Relaxed crystal structures

Lu7MgW4O24 (P1), relaxed in r2SCAN+U:
{"group": "P1", "cell": {"a": 7.493, "b": 5.24, "c": 11.189, "alpha": 89.24, "beta": 104.28, "gamma": 90.5}, "sites": [["Lu", "1a", 0, 0.7399, 0.25], ["Lu", "1a", -0.0241, 0.256, 0.7564], ["Lu", "1a", 0.4935, 0.6734, 0.2573], ["Lu", "1a", 0.4878, 0.3107, 0.7555], ["Mg", "1a", 0.2143, 0.1876, 0.1071], ["Lu", "1a", 0.7962, 0.1845, 0.427], ["Lu", "1a", 0.7814, 0.8195, 0.9275], ["Lu", "1a", 0.1904, 0.7897, 0.5843], ["W", "1a", 0.2722, 0.2441, 0.3936], ["W", "1a", 0.7177, 0.2547, 0.1183], ["W", "1a", 0.7112, 0.7408, 0.6183], ["W", "1a", 0.2547, 0.707, 0.9089], ["O", "1a", 0.139, 0.5162, 0.4365], ["O", "1a", 0.8379, 0.5414, 0.0733], ["O", "1a", 0.8423, 0.4662, 0.5771], ["O", "1a", 0.1495, 0.4107, 0.9468], ["O", "1a", 0.5088, 0.3529, 0.3966], ["O", "1a", 0.4831, 0.354, 0.1196], ["O", "1a", 0.4776, 0.6305, 0.6164], ["O", "1a", 0.497, 0.6465, 0.8904], ["O", "1a", 0.2872, 0.9739, 0.2809], ["O", "1a", 0.7073, 0.9759, 0.2315], ["O", "1a", 0.6968, 0.0126, 0.732], ["O", "1a", 0.3101, -0.035, 0.7845], ["O", "1a", 0.3542, 0.137, 0.5583], ["O", "1a", 0.6243, 0.1571, 0.9541], ["O", "1a", 0.6304, 0.8458, 0.4559], ["O", "1a", 0.3352, 0.8414, 0.0602], ["O", "1a", 0.0522, 0.0241, 0.4013], ["O", "1a", 0.9415, 0.0479, 0.1014], ["O", "1a", 0.9367, 0.9582, 0.613], ["O", "1a", 0.0417, 0.9023, 0.874], ["O", "1a", 0.2085, 0.4539, 0.2347], ["O", "1a", 0.7862, 0.4587, 0.2783], ["O", "1a", 0.7726, 0.5286, 0.781], ["O", "1a", 0.2024, 0.4952, 0.7346]]}

Lu7CdW4O24 (P1), relaxed in r2SCAN+U:
{"group": "P1", "cell": {"a": 7.534, "b": 5.26, "c": 11.247, "alpha": 89.89, "beta": 104.51, "gamma": 89.96}, "sites": [["Lu", "1a", 0, 0.7399, 0.25], ["Lu", "1a", 0.0007, 0.2532, 0.7503], ["Lu", "1a", 0.5027, 0.6818, 0.2517], ["Lu", "1a", 0.4976, 0.3126, 0.7525], ["Cd", "1a", 0.2077, 0.191, 0.0836], ["Lu", "1a", 0.7981, 0.1813, 0.4223], ["Lu", "1a", 0.7939, 0.8117, 0.9211], ["Lu", "1a", 0.2036, 0.8101, 0.5815], ["W", "1a", 0.2827, 0.2497, 0.3913], ["W", "1a", 0.7239, 0.2551, 0.1128], ["W", "1a", 0.7209, 0.739, 0.6141], ["W", "1a", 0.2754, 0.7391, 0.8899], ["O", "1a", 0.1514, 0.5255, 0.433], ["O", "1a", 0.8493, 0.533, 0.0705], ["O", "1a", 0.8487, 0.4621, 0.5704], ["O", "1a", 0.1562, 0.4509, 0.9258], ["O", "1a", 0.5145, 0.3546, 0.3881], ["O", "1a", 0.4951, 0.3641, 0.1163], ["O", "1a", 0.4874, 0.6355, 0.6129], ["O", "1a", 0.511, 0.6397, 0.8847], ["O", "1a", 0.2922, 0.9742, 0.2801], ["O", "1a", 0.7117, 0.9807, 0.2298], ["O", "1a", 0.7078, 0.0116, 0.7281], ["O", "1a", 0.2903, 0.0106, 0.7706], ["O", "1a", 0.3685, 0.1476, 0.5528], ["O", "1a", 0.6335, 0.1508, 0.9508], ["O", "1a", 0.6352, 0.8433, 0.451], ["O", "1a", 0.3633, 0.8362, 0.0506], ["O", "1a", 0.0616, 0.0341, 0.3989], ["O", "1a", 0.9386, 0.0348, 0.1036], ["O", "1a", 0.9389, 0.955, 0.604], ["O", "1a", 0.052, 0.9343, 0.8845], ["O", "1a", 0.2144, 0.4671, 0.234], ["O", "1a", 0.7943, 0.4608, 0.276], ["O", "1a", 0.7879, 0.5298, 0.7736], ["O", "1a", 0.2109, 0.5274, 0.7244]]}

Li15W4O20 (P-1), relaxed in r2SCAN+U:
{"group": "P-1", "cell": {"a": 6.482, "b": 15.385, "c": 7.931, "alpha": 86.89, "beta": 90.48, "gamma": 114.7}, "sites": [["W", "2i", 0.8856, 0.8614, 0.1866], ["W", "2i", 0.4223, 0.8577, 0.6802], ["W", "2i", 0.9161, 0.3576, 0.1854], ["W", "2i", 0.4145, 0.3602, 0.6999], ["O", "2i", 0.7599, 0.7295, 0.0962], ["O", "2i", 0.27, 0.7263, 0.6055], ["O", "2i", 0.7693, 0.2279, 0.0945], ["O", "2i", 0.239, 0.2235, 0.6016], ["O", "2i", 0.0621, 0.9153, 0.9983], ["O", "2i", 0.569, 0.9224, 0.4906], ["O", "2i", 0.0601, 0.4178, 0.9872], ["O", "2i", 0.5495, 0.4133, 0.4949], ["O", "2i", 0.0002, 0.9666, 0.3178], ["O", "2i", 0.516, 0.9637, 0.8166], ["O", "2i", 0.0125, 0.4629, 0.3194], ["O", "2i", 0.5081, 0.4664, 0.8248], ["O", "2i", 0.1323, 0.8243, 0.2786], ["O", "2i", 0.6625, 0.8274, 0.7616], ["O", "2i", 0.1588, 0.3277, 0.2636], ["O", "2i", 0.6549, 0.3306, 0.767], ["O", "2i", 0.6351, 0.8782, 0.1199], ["O", "2i", 0.1508, 0.8733, 0.6304], ["O", "2i", 0.6479, 0.3754, 0.1291], ["O", "2i", 0.1421, 0.3742, 0.6361], ["Li", "2i", 0.9468, 0.8018, 0.8371], ["Li", "2i", 0.4439, 0.3047, 0.3305], ["Li", "2i", 0.9193, 0.2977, 0.823], ["Li", "2i", 0.3662, 0.9025, 0.0397], ["Li", "2i", 0.8767, 0.8991, 0.5588], ["Li", "2i", 0.3717, 0.4007, 0.0631], ["Li", "2i", 0.8547, 0.3965, 0.5541], ["Li", "2i", 0.2869, 0.9427, 0.401], ["Li", "2i", 0.792, 0.9477, 0.8905], ["Li", "2i", 0.2836, 0.4429, 0.4113], ["Li", "2i", 0.7904, 0.447, 0.9054], ["Li", "2i", -0.0054, 0.2542, 0.4913], ["Li", "2i", 0.51, 0.2524, 0.0002], ["Li", "2i", 0.7241, -0.0039, 0.2693], ["Li", "2i", 0.766, 0.5041, 0.2406]]}

Na15W4O20 (P-1), relaxed in r2SCAN+U:
{"group": "P-1", "cell": {"a": 7.06, "b": 16.884, "c": 8.863, "alpha": 84.24, "beta": 90.02, "gamma": 114.5}, "sites": [["W", "2i", 0.8674, 0.8486, 0.2087], ["W", "2i", 0.4052, 0.8532, 0.6966], ["W", "2i", 0.9053, 0.3515, 0.2025], ["W", "2i", 0.4128, 0.3596, 0.7033], ["O", "2i", 0.7612, 0.7313, 0.1182], ["O", "2i", 0.2782, 0.7336, 0.6189], ["O", "2i", 0.769, 0.2298, 0.1168], ["O", "2i", 0.2739, 0.231, 0.6174], ["O", "2i", 0.0416, 0.9019, 0.0306], ["O", "2i", 0.5424, 0.9064, 0.5097], ["O", "2i", 0.041, 0.4071, 0.0156], ["O", "2i", 0.5443, 0.409, 0.5162], ["O", "2i", 0.9761, 0.9449, 0.3156], ["O", "2i", 0.5046, 0.9521, 0.8064], ["O", "2i", 0.9918, 0.4474, 0.3137], ["O", "2i", 0.5055, 0.4549, 0.8121], ["O", "2i", 0.1367, 0.8308, 0.2474], ["O", "2i", 0.6395, 0.8294, 0.7638], ["O", "2i", 0.1339, 0.327, 0.2573], ["O", "2i", 0.6353, 0.3275, 0.7633], ["O", "2i", 0.6505, 0.8725, 0.1361], ["O", "2i", 0.1722, 0.8761, 0.6452], ["O", "2i", 0.6634, 0.3714, 0.1408], ["O", "2i", 0.1691, 0.3726, 0.6527], ["Na", "2i", 0.4072, 0.7918, 0.3635], ["Na", "2i", 0.9399, 0.7998, 0.8518], ["Na", "2i", 0.4245, 0.2982, 0.3528], ["Na", "2i", 0.9414, 0.2984, 0.8605], ["Na", "2i", 0.3639, 0.8977, 0.0418], ["Na", "2i", 0.8617, 0.8834, 0.5573], ["Na", "2i", 0.3619, 0.3983, 0.057], ["Na", "2i", 0.8624, 0.3893, 0.5535], ["Na", "2i", 0.2873, 0.9478, 0.403], ["Na", "2i", 0.8075, 0.9517, 0.8921], ["Na", "2i", 0.2857, 0.4415, 0.4064], ["Na", "2i", 0.8051, 0.4499, 0.9024], ["Na", "2i", 0.5058, 0.2528, 0.0058], ["Na", "2i", 0.72, 0.9911, 0.2758], ["Na", "2i", 0.7486, 0.4971, 0.25]]}

Na15W4O20 (P-1), relaxed in r2SCAN+U:
{"group": "P-1", "cell": {"a": 7.115, "b": 16.011, "c": 8.792, "alpha": 99.3, "beta": 90.25, "gamma": 103.72}, "sites": [["W", "2i", 0.263, 0.8448, 0.8546], ["W", "2i", 0.7313, 0.8562, 0.3795], ["W", "2i", 0.9771, 0.3553, 0.1213], ["W", "2i", 0.4719, 0.3544, 0.6375], ["O", "2i", 0.1669, 0.7358, 0.718], ["O", "2i", 0.6583, 0.7285, 0.2223], ["O", "2i", 0.8948, 0.2384, 0.9933], ["O", "2i", 0.4003, 0.2337, 0.4945], ["O", "2i", 0.3482, 0.9073, 0.7049], ["O", "2i", 0.8415, 0.908, 0.2144], ["O", "2i", 0.0888, 0.412, 0.969], ["O", "2i", 0.5822, 0.407, 0.4728], ["O", "2i", 0.2589, 0.9393, 0.0145], ["O", "2i", 0.775, 0.9524, 0.529], ["O", "2i", 0.0173, 0.4478, 0.288], ["O", "2i", 0.5184, 0.4526, 0.7921], ["O", "2i", 0.4873, 0.8269, 0.9262], ["O", "2i", 0.9731, 0.8299, 0.4252], ["O", "2i", 0.21, 0.3263, 0.1805], ["O", "2i", 0.7161, 0.3302, 0.684], ["O", "2i", 0.9994, 0.8741, 0.8377], ["O", "2i", 0.4824, 0.871, 0.321], ["O", "2i", 0.7239, 0.3704, 0.0842], ["O", "2i", 0.2243, 0.3715, 0.582], ["Na", "2i", 0.7997, 0.7998, 0.0023], ["Na", "2i", 0.2952, 0.7975, 0.4901], ["Na", "2i", 0.5167, 0.2963, 0.2638], ["Na", "2i", 0.0336, 0.2959, 0.7542], ["Na", "2i", 0.168, 0.9083, 0.2566], ["Na", "2i", 0.4115, 0.3965, 0.0087], ["Na", "2i", 0.9047, 0.3956, 0.5061], ["Na", "2i", 0.5784, 0.9505, 0.125], ["Na", "2i", 0.0677, 0.9486, 0.6306], ["Na", "2i", 0.3206, 0.4487, 0.3791], ["Na", "2i", 0.8208, 0.4487, 0.8753], ["Na", "2i", 0.3814, 0.7501, 0.1244], ["Na", "2i", 0.875, 0.75, 0.6186], ["Na", "2i", 0.7466, 0.4967, 0.2575], ["Na", "1a", 0, 0, 0], ["Na", "1f", 0.5, 0, 0.5]]}

Na15W4O20 (P-1), relaxed in r2SCAN+U:
{"group": "P-1", "cell": {"a": 7.12, "b": 8.448, "c": 17.625, "alpha": 114.99, "beta": 89.55, "gamma": 90.61}, "sites": [["W", "2i", 0.0463, 0.2101, 0.0322], ["W", "2i", 0.5691, 0.1976, 0.2861], ["W", "2i", 0.0522, 0.2055, 0.5248], ["W", "2i", 0.5482, 0.2159, 0.7818], ["O", "2i", 0.0389, 0.9614, 0.9249], ["O", "2i", 0.5439, 0.9612, 0.1776], ["O", "2i", 0.0403, 0.9643, 0.424], ["O", "2i", 0.5393, 0.9572, 0.6695], ["O", "2i", 0.1326, 0.3103, 0.9604], ["O", "2i", 0.5995, 0.3076, 0.2138], ["O", "2i", 0.1377, 0.3153, 0.4592], ["O", "2i", 0.6307, 0.3171, 0.7121], ["O", "2i", 0.0421, 0.4107, 0.13], ["O", "2i", 0.5514, 0.398, 0.3845], ["O", "2i", 0.0441, 0.393, 0.6281], ["O", "2i", 0.5447, 0.4059, 0.8835], ["O", "2i", 0.3014, 0.1586, 0.047], ["O", "2i", 0.815, 0.1544, 0.2972], ["O", "2i", 0.3055, 0.1567, 0.5446], ["O", "2i", 0.7987, 0.1548, 0.7948], ["O", "2i", 0.7898, 0.2418, 0.0072], ["O", "2i", 0.3084, 0.2434, 0.2551], ["O", "2i", 0.7946, 0.2415, 0.5051], ["O", "2i", 0.2929, 0.2409, 0.7573], ["Na", "2i", 0.6414, 0.0964, 0.0777], ["Na", "2i", 0.1356, 0.0935, 0.3248], ["Na", "2i", 0.6401, 0.0969, 0.5765], ["Na", "2i", 0.1283, 0.0845, 0.829], ["Na", "2i", 0.4592, 0.2917, 0.9787], ["Na", "2i", 0.4645, 0.2995, 0.4816], ["Na", "2i", 0.9624, 0.3135, 0.7329], ["Na", "2i", 0.3331, 0.3972, 0.1748], ["Na", "2i", 0.8592, 0.4016, 0.4258], ["Na", "2i", 0.3429, 0.4043, 0.6783], ["Na", "2i", 0.851, 0.3962, 0.9278], ["Na", "2i", 0.2489, 0.0055, 0.126], ["Na", "2i", 0.7526, -0.0084, 0.3765], ["Na", "2i", 0.758, 0.5107, 0.1191], ["Na", "2i", 0.2479, 0.5009, 0.3715]]}

Na15W4O20 (P-1), relaxed in r2SCAN+U:
{"group": "P-1", "cell": {"a": 11.298, "b": 9.272, "c": 11.379, "alpha": 64.24, "beta": 102.11, "gamma": 116.13}, "sites": [["W", "2i", 0.8443, 0.1944, 0.9709], ["W", "2i", 0.3505, 0.2208, 0.9477], ["W", "2i", 0.8524, 0.2041, 0.4466], ["W", "2i", 0.3558, 0.2072, 0.4508], ["O", "2i", 0.8217, 0.9606, 0.97], ["O", "2i", 0.3306, 0.9547, 0.9627], ["O", "2i", 0.8273, 0.9658, 0.4572], ["O", "2i", 0.329, 0.9649, 0.4635], ["O", "2i", -0.0152, 0.3031, 0.8561], ["O", "2i", 0.5117, 0.3127, 0.871], ["O", "2i", 0.0149, 0.3162, 0.3683], ["O", "2i", 0.5171, 0.3186, 0.371], ["O", "2i", 0.8383, 0.3941, 0.9584], ["O", "2i", 0.3504, 0.4176, 0.9446], ["O", "2i", 0.8403, 0.3961, 0.4524], ["O", "2i", 0.3416, 0.3971, 0.4567], ["O", "2i", 0.9358, 0.1551, 0.1248], ["O", "2i", 0.4303, 0.1583, 0.1177], ["O", "2i", 0.9348, 0.155, 0.6164], ["O", "2i", 0.4396, 0.1557, 0.6224], ["O", "2i", 0.7644, 0.2439, 0.7787], ["O", "2i", 0.2597, 0.2404, 0.7831], ["O", "2i", 0.7609, 0.2428, 0.2808], ["O", "2i", 0.2633, 0.2371, 0.2915], ["Na", "2i", 0.5356, 0.0885, 0.851], ["Na", "2i", 0.0335, 0.0907, 0.8505], ["Na", "2i", 0.5392, 0.0954, 0.3464], ["Na", "2i", 0.0451, 0.1, 0.3428], ["Na", "2i", 0.6517, 0.315, 0.0585], ["Na", "2i", 0.1509, 0.2833, 0.5623], ["Na", "2i", 0.6533, 0.2917, 0.5597], ["Na", "2i", 0.451, 0.3955, 0.6525], ["Na", "2i", 0.9507, 0.4017, 0.641], ["Na", "2i", 0.4345, 0.3937, 0.1527], ["Na", "2i", 0.9502, 0.4115, 0.1492], ["Na", "2i", 0.2434, 0.0067, 0.2456], ["Na", "2i", 0.7438, -0.0033, 0.2528], ["Na", "2i", 0.2377, 0.486, 0.2499], ["Na", "2i", 0.7379, 0.4885, 0.2598]]}

Na15W4O20 (P-1), relaxed in r2SCANh:
{"group": "P-1", "cell": {"a": 11.276, "b": 9.246, "c": 11.352, "alpha": 64.23, "beta": 102.07, "gamma": 116.19}, "sites": [["W", "2i", 0.8473, 0.1942, 0.972], ["W", "2i", 0.3507, 0.22, 0.9478], ["W", "2i", 0.8527, 0.2043, 0.4462], ["W", "2i", 0.3561, 0.2071, 0.4507], ["O", "2i", 0.8222, 0.9618, 0.9691], ["O", "2i", 0.3296, 0.9547, 0.9629], ["O", "2i", 0.8275, 0.9664, 0.4569], ["O", "2i", 0.329, 0.9649, 0.4635], ["O", "2i", -0.0163, 0.3027, 0.8559], ["O", "2i", 0.5115, 0.3123, 0.8709], ["O", "2i", 0.015, 0.3165, 0.3684], ["O", "2i", 0.5169, 0.3186, 0.3708], ["O", "2i", 0.8386, 0.393, 0.9578], ["O", "2i", 0.3502, 0.4162, 0.945], ["O", "2i", 0.8403, 0.3959, 0.452], ["O", "2i", 0.3416, 0.3963, 0.4569], ["O", "2i", 0.9362, 0.1546, 0.1261], ["O", "2i", 0.4301, 0.1579, 0.1174], ["O", "2i", 0.9344, 0.1554, 0.6159], ["O", "2i", 0.4394, 0.1555, 0.622], ["O", "2i", 0.7607, 0.2435, 0.7763], ["O", "2i", 0.2594, 0.2397, 0.7839], ["O", "2i", 0.7614, 0.2431, 0.2809], ["O", "2i", 0.2634, 0.2368, 0.292], ["Na", "2i", 0.5344, 0.087, 0.8525], ["Na", "2i", 0.0334, 0.0916, 0.8506], ["Na", "2i", 0.5397, 0.0957, 0.3465], ["Na", "2i", 0.0453, 0.0996, 0.3437], ["Na", "2i", 0.6519, 0.314, 0.0579], ["Na", "2i", 0.1508, 0.2825, 0.5624], ["Na", "2i", 0.6526, 0.2902, 0.5582], ["Na", "2i", 0.4507, 0.3952, 0.6524], ["Na", "2i", 0.9507, 0.4016, 0.6406], ["Na", "2i", 0.4349, 0.3935, 0.1526], ["Na", "2i", 0.9501, 0.4122, 0.1491], ["Na", "2i", 0.2436, 0.0073, 0.2459], ["Na", "2i", 0.7438, -0.0032, 0.2527], ["Na", "2i", 0.2382, 0.4858, 0.2498], ["Na", "2i", 0.7402, 0.4907, 0.2581]]}
